Relaxed structures: amorphous Zn61Ga26W13 oxide

A learned potential made each cell by melting and quenching, and DFT then relaxed it at 0 K.

A cell of the glass, with its volume free (Ga10O58W6Zn25), relaxed in r2SCAN+rVV10:
99
Lattice="10.8088 0 0 0 10.8088 0 0 0 10.8088" pbc="T T T"
Zn 10.641 0.844 0.108
Zn 1.318 3.84 0.291
O 9.713 9.799 0.313
O 2.93 2.697 0.386
Zn 2.125 7.063 0.559
O 6.925 10.754 0.57
O 10.779 2.613 0.772
Ga 5.26 10.062 0.779
O 0.169 7.589 1.019
O 6.947 5.469 1.242
Ga 2.293 10.183 1.324
O 3.876 0.287 1.393
O 1.735 5.37 1.415
Ga 5.276 4.914 1.559
Zn 7.143 7.401 1.606
O 2.803 8.451 1.714
O 5.578 8.498 1.703
O 7.965 2.198 1.93
Zn 9.64 3.057 2.163
Ga 10.353 9.062 2.21
Zn 7.757 0.272 2.339
O 9.536 5.183 2.29
Ga 0.337 6.176 2.413
O 4.804 3.403 2.512
Zn 3.669 1.85 2.599
O 0.928 10.446 2.569
O 4.332 6.084 2.66
Ga 4.198 7.925 2.837
Zn 2.935 4.692 2.966
O 8.765 9.617 2.989
Zn 6.444 2.609 3.22
O 2.017 2.944 3.231
O 6.009 0.647 3.26
O 7.682 6.968 3.513
O 10.562 7.608 3.504
W 8.535 5.395 3.863
O 7.252 4.217 4.048
O 1.079 5.245 3.967
O 9.88 3.434 4.099
O 3.514 0.606 4.203
O 4.84 9.052 4.245
Ga 1.685 0.182 4.28
O 2.951 7.288 4.458
Zn 8.052 8.642 4.499
W 0.814 3.421 4.632
W 5.292 10.674 4.847
Zn 1.067 7.597 4.869
O 3.644 4.434 5.002
O 0.855 1.617 5.065
O 1.195 9.555 5.232
O 7.066 10.173 5.347
O 6.091 2.049 5.375
O 9.253 5.672 5.453
W 3.874 6.103 5.501
O 5.58 6.556 5.485
O 1.031 4.008 6.315
O 8.085 7.889 6.403
O 4.798 10.693 6.587
O 8.714 2.18 6.742
W 7.013 2.736 6.767
O 0.675 7.515 6.818
O 6.905 4.501 6.916
Zn 6.841 6.468 6.948
Zn 9.625 6.924 6.992
Ga 0.719 9.415 6.979
Zn 8.158 9.799 6.954
O 3.261 6.249 7.172
O 9.971 10.199 7.514
Zn 1.879 3.45 7.93
Zn 9.959 1.322 7.966
O 2.214 9.827 7.977
O 6.278 1.986 8.193
Zn 5.433 0.158 8.397
O 0.984 1.791 8.377
Zn 1.231 6.42 8.398
O 3.752 3.796 8.457
O 7.221 9.937 8.638
O 6.008 6.546 8.719
Zn 4.197 5.789 8.95
O 10.014 6.622 8.876
Ga 2.151 0.558 8.987
Zn 3.276 8.725 9.063
O 3.866 1.222 9.16
O 1.012 4.617 9.277
Zn 9.949 4.656 9.387
Zn 6.4 8.3 9.398
O 2.7 7.029 9.572
O 9.009 1.256 9.738
O 8.247 4.128 9.698
O 4.844 9.482 9.796
W 4.267 2.89 10.029
Zn 7.245 5.689 10.113
Ga 8.23 10.428 10.14
Zn 9.74 7.86 10.342
O 4.55 4.764 10.634
O 7.816 7.666 10.6
O 1.503 10.655 10.557
O 5.825 2.454 10.747
Zn 7.815 2.556 10.741

A cell of the glass, with its volume free (Ga12O59W5Zn26), relaxed in r2SCAN+rVV10:
102
Lattice="10.7793 0 0 0 10.7793 0 0 0 10.7793" pbc="T T T"
Zn 9.733 2.463 0.092
O 3.49 3.989 0.145
O 9.362 4.499 0.091
Zn 4.025 8.118 0.092
O 1.18 5.514 0.331
O 6.09 3.556 0.38
O 0.48 0.017 0.786
O 5.835 7.982 0.829
Ga 3.012 5.623 1.018
O 0.722 2.871 1.098
Zn 7.696 4.293 1.087
Zn 7.454 9.564 1.132
O 6.414 0.396 1.201
O 9.268 6.764 1.206
O 3.376 1.482 1.383
Zn 4.656 3.1 1.54
O 4.944 5.718 1.53
O 2.853 7.432 1.564
O 8.612 2.578 1.721
Ga 2.114 2.713 2.249
O 8.977 10.316 2.218
W 6.087 6.818 2.437
W 10.735 10.358 2.374
Zn 7.15 1.533 2.539
O 2.702 4.533 2.619
O 0.114 8.482 2.611
Zn 9.974 3.582 2.714
O 7.325 5.476 2.742
Zn 3.672 0.412 2.949
Ga 1.99 8.267 2.902
O 7.15 8.349 2.867
Zn 9.823 6.815 3.022
O 1.97 10.099 3.106
O 5.525 2.795 3.184
O 0.074 5.192 3.279
O 0.005 1.059 3.604
O 2.637 2.042 3.916
O 5.079 6.972 3.882
Zn 6.57 9.838 3.947
Zn 6.982 3.832 3.991
Ga 1.736 5.417 3.987
O 4.704 10.257 4.197
O 7.375 0.748 4.311
O 8.826 3.354 4.308
O 1.921 7.236 4.431
Zn 4.146 3.113 4.706
Zn 9.192 1.316 4.771
O 9.221 7.128 4.806
Zn 1.471 0.794 4.917
O 9.68 9.937 5.309
O 2.597 4.563 5.379
O 5.89 3.42 5.634
Zn 5.485 7.46 5.71
O 7.008 8.751 5.749
W 8.814 8.497 5.848
Zn 6.658 1.604 5.917
Ga 4.11 10.274 5.946
Zn 2.163 8.344 6.026
Zn 9.125 3.979 6.099
O 2.259 10.378 6.145
O 0.193 4.672 6.359
O 8.551 1.99 6.541
O 4.081 8.516 6.517
O 0.756 1.975 6.632
O 3.315 2.562 6.616
W 1.753 3.562 6.753
O 5.384 0.457 6.911
O 5.104 6.079 6.902
Ga 6.034 4.555 7.104
O 7.849 4.847 7.2
Zn 0.245 6.296 7.479
O 9.415 7.999 7.453
O 1.757 7.467 7.73
Zn 4.085 7.207 8.116
Zn 4.287 2.013 8.238
Ga 0.948 0.926 8.3
Ga 8.686 1.496 8.282
O 7.928 10.574 8.313
O 1.864 4.177 8.401
O 0.345 9.996 8.419
Ga 6.081 10.289 8.441
O 5.175 3.72 8.506
O 5.679 8.53 8.781
O 9.905 5.814 8.922
O 10.322 1.778 9.14
Zn 8.217 4.557 9.078
Ga 1.477 8.712 9.119
Zn 9.377 9.324 9.062
O 2.429 1.572 9.184
O 5.124 0.726 9.513
O 7.875 2.588 9.485
O 6.8 5.771 9.866
O 3.942 6.371 9.89
Ga 6.772 7.585 9.932
Ga 5.103 4.8 10.032
O 2.947 9.388 9.953
Zn 1.845 3.23 10.207
O 0.197 7.889 10.172
O 8.18 8.658 10.358
Zn 3.374 0.416 10.507
Zn 6.499 1.714 10.543
W 10.368 6.197 10.681

A cell of the glass, with its volume free (Ga10O59W6Zn26), relaxed in r2SCAN+rVV10:
101
Lattice="10.7722 0 0 0 10.7722 0 0 0 10.7722" pbc="T T T"
O 7.715 9.141 0.002
Zn 8.814 7.524 0.201
Zn 0.395 3.675 0.367
O 4.981 10.223 0.352
O 10.725 1.418 0.585
Zn 3.494 3.57 0.608
O 6.626 4.1 0.723
O 7.5 1.187 0.845
W 0.163 10.298 0.814
Zn 3.402 0.517 0.963
O 1.003 5.516 1.04
O 0.522 8.367 1.224
O 4.318 2.069 1.352
O 9.495 3.769 1.392
O 5.298 6.637 1.365
Zn 6.683 10.19 1.357
Zn 6.153 2.477 1.652
Zn 9.095 1.866 1.813
O 8.54 6.937 1.976
O 9.586 10.304 1.99
O 3.356 4.882 2.066
O 1.482 10.738 2.509
Zn 9.038 5.186 2.578
W 4.522 6.058 2.902
Ga 0.229 7.855 2.958
Zn 1.468 4.912 3.055
O 7.034 9.514 3.113
Ga 8.155 8.079 3.333
O 4.043 10.569 3.383
O 10.746 6.123 3.509
O 9.302 1.625 3.697
O 6.184 2.184 3.727
O 5.711 5.071 3.717
O 1.836 8.496 3.756
O 4.494 7.656 3.88
O 9.791 8.724 4.018
W 2.394 10.351 4.008
O 0.787 3.476 4.176
O 2.851 5.927 4.174
Zn 5.465 9.373 4.156
Zn 9.309 10.592 4.16
O 8.641 4.506 4.416
O 3.675 2.929 4.651
Ga 9.773 3.06 4.68
O 7.868 6.98 4.772
O 1.768 0.879 5.102
Zn 9.749 6.137 5.226
W 5.285 2.318 5.253
Zn 6.963 5.172 5.275
W 2.675 7.383 5.345
Ga 1.973 2.791 5.403
O 3.038 9.289 5.599
O 4.633 0.804 5.922
O 1.088 7.075 5.959
O 6.107 9.373 6.028
O 8.978 10.417 6.084
O 7.029 1.703 6.414
O 5.556 3.788 6.378
Zn 7.282 7.825 6.356
O 9.88 2.991 6.52
O 3.742 6.983 6.704
Ga 7.303 10.673 6.764
Zn 4.402 9.877 6.893
O 1.917 3.584 7.026
O 6.624 6.078 6.987
O 9.814 5.922 7.157
Zn 10.377 10.704 7.364
Ga 8.415 2.472 7.463
Zn 0.26 4.429 7.728
Zn 10.282 7.733 7.849
O 0.753 9.181 7.805
O 8.326 8.229 7.926
Zn 4.97 6.374 7.981
Zn 8.154 5.684 8.148
O 1.261 1.031 8.235
Ga 5.621 3.551 8.302
O 9.095 1.092 8.517
Zn 2.597 2.596 8.542
O 7.46 3.64 8.538
O 6.657 10.439 8.546
O 3.719 9.887 8.634
O 4.522 2.153 8.706
Ga 1.9 10.17 8.849
O 1.55 5.663 9.029
Ga 7.034 8.654 9.144
O 4.914 4.947 9.326
Zn 5.07 0.505 9.437
Zn 10.744 1.9 9.388
O 10.093 3.744 9.395
O 5.586 7.561 9.426
O 10.368 7.268 9.825
Zn 8.236 0.25 10.029
O 7.826 6.037 10.038
O 10.129 9.953 10.057
O 2.038 3.094 10.331
Zn 4.245 8.666 10.272
W 1.213 6.663 10.425
Zn 8.374 4.046 10.487
O 2.698 7.647 10.537
Ga 6.082 5.684 10.652
O 1.982 10.423 10.742

A cell of the glass, with its volume free (Ga12O59W5Zn26), relaxed in r2SCAN+rVV10:
102
Lattice="10.6761 0 0 0 10.6761 0 0 0 10.6761" pbc="T T T"
W 8.941 1.304 0.004
O 3.552 5.255 0.14
O 8.152 10.387 0.084
O 4.908 9.664 0.168
Ga 1.958 4.352 0.339
Ga 3.06 9.841 0.492
O 10.643 1.491 0.838
O 3.663 2.021 0.921
Ga 9.955 5.944 0.908
O 9.117 4.339 0.957
O 5.718 6.831 1.023
O 2.652 8.12 0.957
O 8.775 7.317 1.28
W 5.332 2.081 1.435
O 8.207 1.96 1.568
Zn 5.532 8.769 1.799
O 0.002 8.995 1.832
O 5.654 3.817 1.925
Zn 4.337 5.666 1.928
O 2.394 0.047 2.02
O 1.737 3.72 2.032
Zn 0.297 0.151 2.189
O 5.895 0.573 2.34
Zn 7.166 6.638 2.306
Zn 1.339 7.653 2.29
O 0.243 5.976 2.499
Zn 2.408 2.021 2.675
Zn 8.82 3.64 2.721
Ga 9.136 8.707 2.764
O 7.223 8.698 2.851
O 2.675 6.082 3.056
Zn 7.626 0.831 3.303
O 4.246 8.988 3.329
O 9.342 0.017 3.449
O 8.034 5.391 3.513
O 4.255 2.084 3.573
Zn 6.402 4.355 3.694
W 1.128 4.815 3.735
O 5.273 6.25 3.699
O 10.514 3.45 3.829
Ga 2.514 9.956 3.755
Ga 3.661 7.322 4.044
Zn 4.93 0.274 4.141
O 1.359 0.914 4.135
O 7.534 2.643 4.107
O 1.739 8.348 4.211
Zn 10.189 1.508 4.475
O 9.269 7.998 4.523
O 2.507 4.043 4.677
Zn 7.316 8.723 4.79
Ga 4.125 3.221 5.025
O 0.463 5.784 5.082
Zn 9.048 6.015 5.135
O 6.547 10.536 5.095
O 3.419 10.42 5.377
O 5.647 4.141 5.54
Zn 0.19 8.553 5.463
Zn 5.711 6.085 5.675
Ga 7.708 2.975 5.924
O 4.018 7.311 5.902
Zn 1.901 0.786 6.115
O 9.35 1.864 6.182
O 6.909 7.451 6.19
O 3.56 2.209 6.447
O 8.653 4.482 6.354
Zn 4.31 9.127 6.423
O 0.675 9.938 6.762
Ga 6.699 0.152 6.917
Zn 10.308 3.491 6.886
O 9.627 7.193 7.09
O 6.679 1.983 7.214
O 8.234 9.856 7.219
O 1.248 2.262 7.297
Zn 9.779 0.368 7.359
Zn 3.209 6.661 7.484
O 3.265 4.751 7.581
Ga 7.986 8.04 7.563
O 0.47 4.979 7.788
O 5.339 9.911 7.8
W 2.868 3.087 7.973
O 1.668 7.346 8.384
W 10.573 6.491 8.566
Zn 0.971 9.39 8.675
O 4.287 2.469 8.861
Ga 6.177 2.719 8.864
O 4.389 7.313 8.967
O 10.151 0.671 9.217
O 6.385 4.509 9.189
O 7.175 8.04 9.219
Ga 5.472 8.805 9.316
O 8.282 2.502 9.437
O 10.273 8.251 9.428
O 9.121 5.928 9.486
O 1.816 3.14 9.61
O 2.252 10.451 9.635
Zn 1.188 1.337 9.924
Zn 5.367 5.887 9.998
Zn 8.049 4.407 10.088
Zn 2.697 6.981 10.163
O 6.11 1.824 10.526
O 0.83 5.819 10.465
Zn 8.666 8.536 10.453

A cell of the glass, with its volume free (Ga10O58W6Zn25), relaxed in r2SCAN+rVV10:
99
Lattice="10.8829 0 0 0 10.8829 0 0 0 10.8829" pbc="T T T"
Zn 9.331 9.298 0.14
Zn 10.571 3.971 0.222
W 5.474 5.116 0.248
O 4.338 3.779 0.573
O 1.482 3.554 0.839
O 6.128 1.015 0.932
Zn 10.726 6.861 0.966
Zn 5.491 8.21 0.975
O 1.568 9.68 1.028
Zn 8.036 6.254 1.164
Zn 4.466 10.671 1.173
O 0.282 1.178 1.37
O 4.508 6.54 1.375
O 9.681 5.121 1.487
O 8.978 7.881 1.456
O 6.647 5.06 1.753
O 8.73 10.511 1.751
O 3.1 0.692 2.082
W 7.402 0.724 2.211
O 8.206 2.304 2.24
O 5.835 9.66 2.231
W 1.403 0.108 2.251
Zn 2.141 4.173 2.395
O 0.135 6.953 2.966
Zn 9.644 8.679 3.002
Zn 7.415 3.93 3.147
Ga 4.248 6.572 3.211
Ga 10.187 5.285 3.301
O 3.434 8.233 3.446
O 0.503 9.673 3.361
O 3.046 5.209 3.65
Zn 1.605 7.948 3.695
O 0.691 4.218 3.849
O 5.843 3.27 3.949
Zn 4.885 9.44 3.909
O 6.966 0.622 3.978
O 1.401 1.064 4.07
O 8.733 4.828 4.31
O 5.479 6.364 4.524
O 9.073 9.417 4.68
O 4.324 0.153 4.778
Ga 5.385 1.716 4.791
Zn 0.259 2.682 4.93
Zn 10.837 10.585 5.111
Zn 5.181 4.537 5.237
O 6.313 8.918 5.176
Ga 2.769 0.937 5.329
Ga 2.079 5.087 5.279
O 3.733 2.583 5.395
O 9.969 1.34 5.53
O 1.574 6.952 5.539
Zn 8.169 1.201 5.72
O 1.531 9.691 5.908
W 7.879 8.909 5.982
Zn 8.353 5.326 6.147
O 8.474 7.277 6.239
O 6.521 1.8 6.282
O 1.28 3.696 6.298
Zn 5.442 6.973 6.358
O 3.587 5.035 6.513
O 6.518 5.183 6.74
W 1.847 8.202 6.923
O 3.692 7.99 6.992
O 8.276 10.334 7.045
O 2.217 1.313 7.079
Ga 3.104 3.155 7.122
O 10.126 5.319 7.385
O 10.861 8.252 7.555
O 6.328 8.194 7.726
Ga 5.843 1.521 7.947
Zn 0.395 3.742 8.108
O 4.664 0.092 8.165
O 4.702 2.928 8.223
O 1.651 6.778 8.266
Zn 5.928 4.451 8.355
Ga 2.868 0.371 8.489
Zn 3.116 5.588 8.477
Zn 4.629 9.024 8.495
O 2.308 9.463 8.543
W 10.495 6.652 8.624
O 2.277 3.836 8.734
Zn 8.779 0.135 8.822
O 8.748 6.908 8.963
O 7.223 1.234 9.091
Ga 7.217 7.841 9.292
O 4.649 5.822 9.543
O 10.431 2.758 9.573
O 10.406 10.695 9.837
O 0.131 5.52 9.937
O 7.81 9.499 9.857
O 2.253 1.156 10.04
Zn 1.135 9.364 10.019
O 6.764 4.362 10.101
Zn 6.321 10.763 10.134
Ga 0.412 1.354 10.327
O 10.791 7.962 10.279
Zn 2.839 3.086 10.422
O 4.827 9.506 10.463
O 6.648 7.007 10.816

A cell of the glass, with its volume free (Ga12O59W5Zn26), relaxed in r2SCAN+rVV10:
102
Lattice="10.8377 0 0 0 10.8377 0 0 0 10.8377" pbc="T T T"
Zn 4.325 0.633 0.241
O 6.97 5.969 0.208
O 2.104 7.859 0.252
Zn 5.47 4.738 0.433
O 6.177 10.486 0.373
O 1.691 0.131 0.524
O 9.012 10.231 0.565
Zn 2.807 3.667 0.671
Ga 0.31 7.764 0.695
Ga 5.364 8.713 0.962
Zn 10.039 1.049 1.245
O 6.081 3.059 1.26
Zn 2.694 6.467 1.447
O 3.605 1.93 1.476
O 9.053 4.798 1.546
O 4.078 9.852 1.58
O 1.252 3.337 1.683
O 4.051 5.248 1.859
O 0.699 6.264 1.927
Ga 7.472 6.377 1.986
Zn 2.209 9.503 1.975
Zn 7.726 3.437 2.139
Ga 10.824 4.566 2.119
O 8.611 1.768 2.214
O 6.45 7.951 2.185
O 0.381 8.853 2.249
Zn 1.903 1.507 2.301
Ga 5.09 2.247 2.569
O 0.174 0.967 2.952
O 6.682 5.119 3.141
O 3.045 7.751 3.1
Zn 7.702 0.501 3.337
Zn 10.489 7.271 3.335
O 5.818 0.797 3.426
Ga 4.87 5.046 3.548
O 8.628 6.852 3.513
O 8.609 9.71 3.458
Zn 10.422 10.066 3.628
Zn 4.576 10.171 3.59
O 2.716 10.824 3.616
Zn 9.936 2.332 3.889
O 10.389 4.366 3.943
Zn 7.345 8.428 3.932
O 4.494 3.291 3.999
O 8.147 3.062 4.388
Zn 8.414 5.035 4.405
O 2.345 5.229 4.419
W 2.715 6.988 4.671
O 0.867 7.298 4.914
O 5.769 9.126 4.909
O 4.537 6.229 4.998
Ga 1.803 0.465 5.132
Zn 1.054 4.053 5.112
O 0.927 2.139 5.305
O 0.432 10.11 5.448
O 8.192 0.502 5.666
Zn 4.333 2.485 5.729
Ga 7.607 2.25 5.901
O 3.172 8.136 6.041
O 7.675 5.103 6.232
Zn 6.411 10.705 6.161
Zn 0.042 8.289 6.298
O 3.125 0.958 6.404
O 5.946 1.79 6.487
Ga 5.025 8.318 6.452
Zn 9.699 10.703 6.694
Zn 4.577 5.489 7.032
O 9.304 8.857 7.083
Zn 1.402 2.238 7.238
O 3.912 3.739 7.203
O 1.078 4.257 7.182
O 8.685 2.948 7.271
O 5.637 6.961 7.495
O 5.212 9.871 7.456
O 10.695 1.042 7.917
W 7.883 4.6 7.932
O 0.235 6.893 7.936
Ga 3.868 0.199 7.968
O 2.961 6.424 8.308
W 1.364 5.596 8.4
O 6.303 4.072 8.584
O 8.2 6.251 8.629
Ga 4.601 3.066 8.794
Zn 9.524 8.115 8.83
O 2.139 1.656 8.921
Ga 9.532 2.177 8.9
O 2.641 9.975 8.897
O 8.025 1.042 9.242
O 4.741 1.276 9.246
O 9.2 4.007 9.306
Zn 6.44 7.17 9.307
O 7.6 8.914 9.335
O 0.096 9.636 9.439
Zn 3.174 8.178 9.485
W 1.094 0.274 9.655
O 1.056 5.095 10.043
O 3.993 4.146 10.132
O 4.909 7.873 10.272
W 7.712 10.429 10.258
O 10.617 1.562 10.355
Zn 8.978 5.519 10.565
O 9.702 7.316 10.605
